Relaxed structures: Fd-3m LuIr2(111) on P63mc CdSe(0001)A

3 cells of LuIr2(111) on 4 of CdSe(0001)A, with [2-1-1] along [11-20]; the film is strained by −4.9% and −4.9% in the plane and +5.0% along its normal. The learned potential PET-MAD placed the film on the substrate, for up to three pairs of terminations. DFT then relaxed up to 6 Å on each side of the interface, with the rest of the substrate held and the rest of the film rigid, and the same atoms of each slab alone.

The interface (28 Cd, 36 Ir, 18 Lu and 28 Se atoms), relaxed in r2SCAN+rVV10:
110
Lattice="8.6569 0 0 -4.3285 7.4971 0 0 0 50.4" pbc="T T F"
Cd 6.493 3.735 6.637
Se 2.168 1.248 7.431
Se 6.497 1.343 7.666
Se -0.092 4.949 7.652
Se 4.42 4.94 7.671
Cd 2.167 6.235 8.332
Cd 0.19 2.4 8.634
Cd 4.155 2.378 8.636
Cd -2.165 6.456 8.635
Se 2.164 6.247 11.051
Se 0.008 2.495 11.254
Se 4.32 2.494 11.256
Se -2.165 6.257 11.256
Cd 2.164 1.25 12.061
Cd 6.493 1.25 12.061
Cd 0 4.998 12.061
Cd 4.329 4.998 12.061
Se 2.164 1.25 14.713
Se 6.493 1.25 14.713
Se 0 4.998 14.713
Se 4.329 4.998 14.713
Cd 0 2.499 15.585
Cd 4.329 2.499 15.585
Cd -2.164 6.248 15.585
Cd 2.164 6.248 15.585
Se 0 2.499 18.238
Se 4.329 2.499 18.238
Se -2.164 6.248 18.238
Se 2.164 6.248 18.238
Cd 2.164 1.25 19.109
Cd 6.493 1.25 19.109
Cd 0 4.998 19.109
Cd 4.329 4.998 19.109
Se 2.164 1.25 21.762
Se 6.493 1.25 21.762
Se 0 4.998 21.762
Se 4.329 4.998 21.762
Cd 0 2.499 22.634
Cd 4.329 2.499 22.634
Cd -2.164 6.248 22.634
Cd 2.164 6.248 22.634
Se -0.066 2.483 25.289
Se 4.347 2.664 25.283
Se 2.027 6.122 25.28
Se -2.034 6.261 25.272
Cd 6.42 1.153 25.945
Cd 2.196 1.293 25.946
Cd 4.353 5.239 26.107
Cd -0.072 4.884 26.479
Se 5.922 0.969 28.581
Se 2.076 1.546 28.59
Se 4.508 5.772 28.718
Se -0.096 4.776 29.111
Cd 4.195 3.162 29.186
Cd 3.767 0.054 30.086
Cd -1.153 2.356 30.113
Lu 2.519 6.559 30.619
Lu -2.41 5.186 30.927
Lu 1.724 2.433 31.097
Ir 4.119 3.62 31.866
Ir -0.394 1.038 32.387
Ir -0.067 6.25 32.492
Ir 4.029 1.253 32.748
Ir 6.22 2.539 32.742
Ir -2.377 7.455 32.716
Ir -0.276 3.65 32.754
Ir 2.026 4.758 32.775
Ir 4.173 5.981 32.784
Lu 1.947 7.452 34.094
Lu -2.343 4.993 34.294
Lu 1.933 2.454 34.357
Ir 0.457 0.044 34.829
Ir 0.444 5.031 34.849
Ir 4.766 2.544 34.856
Lu 3.437 0.001 35.498
Lu -0.946 2.482 35.491
Lu 3.399 5.029 35.526
Ir 1.251 1.295 37.046
Ir 5.591 1.27 36.966
Ir 1.262 3.769 36.966
Ir 5.58 3.794 37.046
Ir -3.066 6.268 36.966
Ir 1.251 6.293 37.046
Ir 7.771 0.033 37.304
Ir 3.442 2.532 37.304
Ir -0.886 5.031 37.304
Lu 3.39 0.043 38.746
Lu -0.938 2.542 38.746
Lu 3.39 5.041 38.746
Ir 6.204 0.06 39.352
Ir 1.875 2.559 39.352
Ir -2.453 5.058 39.352
Lu 0.515 0.049 39.974
Lu 4.844 2.548 39.974
Lu 0.515 5.047 39.974
Ir 2.723 1.277 41.44
Ir -1.605 3.776 41.44
Ir 2.723 6.275 41.44
Ir 7.051 1.327 41.463
Ir 2.723 3.826 41.463
Ir -1.605 6.325 41.463
Ir 4.925 0.052 41.872
Ir 0.596 2.551 41.872
Ir 4.925 5.05 41.872
Lu 0.392 0.059 43.379
Lu 4.721 2.558 43.379
Lu 0.392 5.057 43.379
Ir 3.267 0.07 43.778
Ir -1.062 2.569 43.778
Ir 3.267 5.068 43.778

The strained slab of Fd-3m LuIr2(111) alone (36 Ir and 18 Lu atoms), relaxed in r2SCAN+rVV10:
54
Lattice="8.6569 0 0 -4.3285 7.4971 0 0 0 25.92" pbc="T T F"
Lu 5.716 1.622 6.636
Lu 1.02 4.358 6.683
Lu -3.164 6.678 6.704
Ir 3.341 2.932 7.135
Ir 7.842 0.368 8.113
Ir 1.211 1.918 8.106
Ir 5.379 4.086 8.071
Ir 3.385 0.607 8.201
Ir -1.134 5.577 8.152
Ir 1.133 6.747 8.168
Ir 3.225 5.249 8.318
Ir -1.03 2.92 8.351
Lu 5.451 1.724 9.841
Lu 1.1 4.225 9.881
Lu -3.197 6.738 9.859
Ir 2.548 1.795 10.345
Ir -1.798 4.308 10.375
Ir 2.559 6.776 10.366
Lu -0.326 1.714 11.032
Lu 4.01 4.216 11.031
Lu -0.309 6.722 11.026
Ir 1.847 0.438 12.488
Ir 6.175 2.937 12.488
Ir 1.847 5.436 12.488
Ir 4.027 1.709 12.568
Ir -0.301 4.208 12.568
Ir 4.027 6.707 12.568
Ir 6.195 0.431 12.826
Ir 1.866 2.93 12.826
Ir -2.462 5.429 12.826
Lu -0.316 1.73 14.268
Lu 4.013 4.229 14.268
Lu -0.316 6.728 14.268
Ir 5.434 1.801 14.874
Ir 1.106 4.3 14.874
Ir -3.223 6.799 14.874
Lu 2.581 1.724 15.496
Lu -1.748 4.223 15.496
Lu 2.581 6.722 15.496
Ir 4.747 0.426 16.962
Ir 6.955 1.7 16.985
Ir 0.419 2.925 16.962
Ir 2.627 4.199 16.985
Ir 4.748 5.424 16.962
Ir -1.701 6.699 16.985
Ir 0.46 0.406 17.394
Ir 4.788 2.905 17.394
Ir 0.46 5.404 17.394
Lu 2.528 1.836 18.901
Lu -1.801 4.335 18.901
Lu 2.528 6.834 18.901
Ir -0.354 1.85 19.3
Ir 3.974 4.349 19.3
Ir -0.354 6.848 19.3

The interface (28 Cd, 36 Ir, 18 Lu and 28 Se atoms), relaxed in r2SCAN+rVV10:
110
Lattice="8.6569 0 0 -4.3285 7.4971 0 0 0 50.4" pbc="T T F"
Se 2.164 1.189 6.702
Se -0.056 5.033 6.705
Se 4.388 5.036 6.707
Cd 0.44 2.755 7.787
Cd 3.894 2.754 7.781
Cd 2.164 5.75 7.78
Cd -2.161 6.254 7.791
Se -0.002 2.505 10.379
Se 4.327 2.504 10.377
Se -2.165 6.254 10.449
Se 2.164 6.253 10.375
Cd 2.163 1.253 11.27
Cd 6.491 1.254 11.263
Cd -0.002 5.006 11.269
Cd 4.331 5.004 11.269
Se 2.164 1.25 13.918
Se 6.493 1.25 13.918
Se 0 4.998 13.918
Se 4.329 4.998 13.918
Cd 0 2.499 14.79
Cd 4.329 2.499 14.79
Cd -2.164 6.248 14.79
Cd 2.164 6.248 14.79
Se 0 2.499 17.443
Se 4.329 2.499 17.443
Se -2.164 6.248 17.443
Se 2.164 6.248 17.443
Cd 2.164 1.25 18.314
Cd 6.493 1.25 18.314
Cd 0 4.998 18.314
Cd 4.329 4.998 18.314
Se 2.164 1.25 20.967
Se 6.493 1.25 20.967
Se 0 4.998 20.967
Se 4.329 4.998 20.967
Cd 0 2.499 21.839
Cd 4.329 2.499 21.839
Cd -2.164 6.248 21.839
Cd 2.164 6.248 21.839
Se 0 2.499 24.491
Se 4.329 2.499 24.491
Se -2.164 6.248 24.491
Se 2.164 6.248 24.491
Cd 2.194 1.233 25.199
Cd 6.455 1.225 25.312
Cd 4.334 5.005 25.415
Cd -0.001 5.036 25.473
Se 2.342 1.088 27.788
Se 6.013 1.55 27.948
Cd -0.057 2.17 27.857
Se 4.224 5.507 28.032
Se -0.08 4.811 28.142
Cd 3.535 3.129 28.976
Cd 1.914 6.538 29.052
Cd -1.099 7.197 30.029
Se 0.105 1.177 30.42
Lu 4.74 5.918 30.743
Lu 5.896 1.792 30.855
Lu 0.751 4.072 30.875
Ir 3.332 2.875 31.637
Ir 1.089 6.689 31.666
Ir -1.277 5.566 32.356
Ir 7.624 0.378 32.632
Ir 1.209 1.781 32.633
Ir 5.262 4.079 32.688
Ir 2.999 5.253 32.727
Ir 3.483 0.515 32.767
Ir -1.045 2.971 32.837
Lu -3.231 6.745 34.086
Lu 5.466 1.686 34.243
Lu 1.068 4.205 34.265
Ir 2.535 1.808 34.842
Ir -1.795 4.376 34.818
Ir 2.533 6.776 34.831
Lu -0.331 1.712 35.448
Lu 4.002 4.231 35.475
Lu -0.361 6.747 35.47
Ir 1.818 0.457 36.938
Ir 6.147 2.956 36.938
Ir 1.818 5.455 36.938
Ir 3.999 1.729 37.019
Ir -0.33 4.228 37.019
Ir 3.998 6.727 37.019
Ir 6.166 0.45 37.276
Ir 1.837 2.949 37.276
Ir -2.491 5.448 37.276
Lu -0.345 1.749 38.718
Lu 3.984 4.248 38.718
Lu -0.345 6.747 38.718
Ir 5.405 1.82 39.325
Ir 1.077 4.319 39.325
Ir -3.251 6.818 39.325
Lu 2.552 1.743 39.946
Lu -1.777 4.242 39.946
Lu 2.552 6.741 39.946
Ir 4.719 0.445 41.412
Ir 6.927 1.72 41.435
Ir 0.39 2.944 41.412
Ir 2.598 4.219 41.435
Ir 4.719 5.443 41.412
Ir -1.73 6.718 41.435
Ir 0.431 0.425 41.844
Ir 4.759 2.924 41.844
Ir 0.431 5.423 41.844
Lu 2.499 1.855 43.351
Lu -1.829 4.354 43.351
Lu 2.499 6.853 43.351
Ir -0.383 1.869 43.75
Ir 3.945 4.368 43.75
Ir -0.383 6.867 43.75

The interface (28 Cd, 36 Ir, 18 Lu and 28 Se atoms), relaxed in r2SCAN+rVV10:
110
Lattice="8.6569 0 0 -4.3285 7.4971 0 0 0 50.4" pbc="T T F"
Se 2.164 1.189 6.953
Se -0.056 5.033 6.956
Se 4.388 5.036 6.958
Cd 0.44 2.755 8.038
Cd 3.894 2.754 8.032
Cd 2.164 5.75 8.031
Cd -2.161 6.254 8.042
Se -0.002 2.505 10.63
Se 4.327 2.504 10.628
Se 2.164 6.253 10.626
Se -2.165 6.254 10.7
Cd 2.163 1.253 11.52
Cd 6.491 1.254 11.514
Cd -0.002 5.006 11.52
Cd 4.331 5.004 11.52
Se 2.164 1.25 14.169
Se 6.493 1.25 14.169
Se 0 4.998 14.169
Se 4.329 4.998 14.169
Cd 0 2.499 15.041
Cd 4.329 2.499 15.041
Cd -2.164 6.248 15.041
Cd 2.164 6.248 15.041
Se 0 2.499 17.694
Se 4.329 2.499 17.694
Se -2.164 6.248 17.694
Se 2.164 6.248 17.694
Cd 2.164 1.25 18.565
Cd 6.493 1.25 18.565
Cd 0 4.998 18.565
Cd 4.329 4.998 18.565
Se 2.164 1.25 21.218
Se 6.493 1.25 21.218
Se 0 4.998 21.218
Se 4.329 4.998 21.218
Cd 0 2.499 22.09
Cd 4.329 2.499 22.09
Cd -2.164 6.248 22.09
Cd 2.164 6.248 22.09
Se 0 2.499 24.742
Se 4.329 2.499 24.742
Se -2.164 6.248 24.742
Se 2.164 6.248 24.742
Cd 6.45 1.204 25.547
Cd 2.21 1.228 25.628
Cd 4.319 4.99 25.667
Cd 0.01 5.073 25.688
Cd -0.23 2.428 27.951
Se 6.007 1.456 28.077
Se 2.041 1.02 28.329
Se 4.387 5.186 28.267
Se 0.442 4.991 28.371
Cd 3.097 3.26 29.548
Cd 2.723 6.977 29.537
Cd -1.919 5.624 29.55
Se -0.665 2.372 30.693
Lu 1.5 0.77 31.141
Lu 1.011 5.22 31.553
Lu 5.535 2.978 31.724
Ir 6.995 0.398 32.144
Ir 2.779 3.052 32.211
Ir -1.753 5.638 32.222
Lu 4.111 5.594 32.763
Lu 4.131 0.353 32.952
Lu -0.283 2.824 33.239
Ir 1.897 1.492 34.15
Ir 1.899 6.493 34.239
Ir 6.112 4.098 34.272
Ir -0.307 5.334 34.522
Ir 6.201 1.562 34.585
Ir 8.348 0.345 34.663
Ir 3.99 2.8 34.658
Ir 1.877 4.009 34.66
Ir -2.413 6.566 34.752
Lu 4.106 0.339 36.229
Lu 4.066 5.352 36.165
Lu -0.252 2.853 36.306
Ir 1.205 5.428 36.743
Ir 1.198 0.441 36.788
Ir 5.549 2.917 36.754
Lu 7.001 0.359 37.401
Lu 2.672 2.858 37.401
Lu -1.656 5.357 37.401
Ir 4.847 1.548 38.897
Ir 0.518 4.047 38.897
Ir 4.847 6.546 38.897
Ir 2.7 0.325 38.962
Ir -1.628 2.824 38.962
Ir 2.7 5.323 38.962
Ir 0.542 1.529 39.275
Ir 4.871 4.028 39.275
Ir 0.542 6.527 39.275
Lu 6.981 0.39 40.698
Lu 2.652 2.889 40.698
Lu -1.676 5.388 40.698
Ir 4.078 0.455 41.253
Ir -0.251 2.954 41.253
Ir 4.078 5.453 41.253
Lu 1.197 0.418 42.054
Lu 5.526 2.918 42.054
Lu 1.197 5.417 42.054
Ir 7.688 1.662 43.432
Ir 3.359 4.161 43.432
Ir -0.969 6.66 43.432
Ir 5.539 0.419 43.452
Ir 3.358 1.679 43.489
Ir 1.211 2.918 43.452
Ir -0.97 4.178 43.489
Ir -3.118 5.417 43.452
Ir 3.358 6.677 43.489

The strained slab of Fd-3m LuIr2(111) alone (36 Ir and 18 Lu atoms), relaxed in r2SCAN+rVV10:
54
Lattice="8.6569 0 0 -4.3285 7.4971 0 0 0 25.6" pbc="T T F"
Lu 1.208 0.474 6.838
Lu 5.536 2.971 6.841
Lu 1.209 5.471 6.84
Ir 2.679 3.045 7.45
Ir 7.009 0.544 7.45
Ir -1.65 5.543 7.451
Lu 4.077 0.422 8.214
Lu -0.252 2.922 8.213
Lu 4.078 5.421 8.214
Ir 1.855 1.569 9.482
Ir 6.184 4.069 9.486
Ir 1.857 6.567 9.484
Ir 8.338 0.351 9.864
Ir 6.229 1.582 9.889
Ir 4.01 2.849 9.862
Ir 1.9 4.081 9.892
Ir -0.318 5.349 9.861
Ir -2.427 6.581 9.892
Lu 4.097 0.376 11.461
Lu -0.232 2.875 11.46
Lu 4.097 5.373 11.46
Ir 1.225 0.46 11.992
Ir 5.553 2.958 11.991
Ir 1.225 5.457 11.992
Lu 7.016 0.385 12.629
Lu 2.688 2.884 12.629
Lu -1.641 5.383 12.629
Ir 4.862 1.574 14.124
Ir 0.533 4.073 14.124
Ir -3.795 6.572 14.124
Ir 2.715 0.351 14.189
Ir -1.613 2.85 14.189
Ir 2.716 5.349 14.189
Ir 0.557 1.555 14.503
Ir 4.886 4.054 14.503
Ir 0.557 6.553 14.503
Lu 6.996 0.416 15.925
Lu 2.667 2.915 15.925
Lu -1.661 5.414 15.925
Ir 4.093 0.481 16.48
Ir -0.236 2.98 16.48
Ir 4.093 5.479 16.48
Lu 1.212 0.445 17.281
Lu 5.541 2.944 17.281
Lu 1.212 5.443 17.281
Ir 5.554 0.445 18.679
Ir -0.954 1.689 18.66
Ir 3.373 1.706 18.716
Ir 1.226 2.944 18.679
Ir -0.955 4.205 18.716
Ir 3.374 4.188 18.66
Ir -3.103 5.444 18.679
Ir -0.954 6.687 18.66
Ir 3.373 6.704 18.716
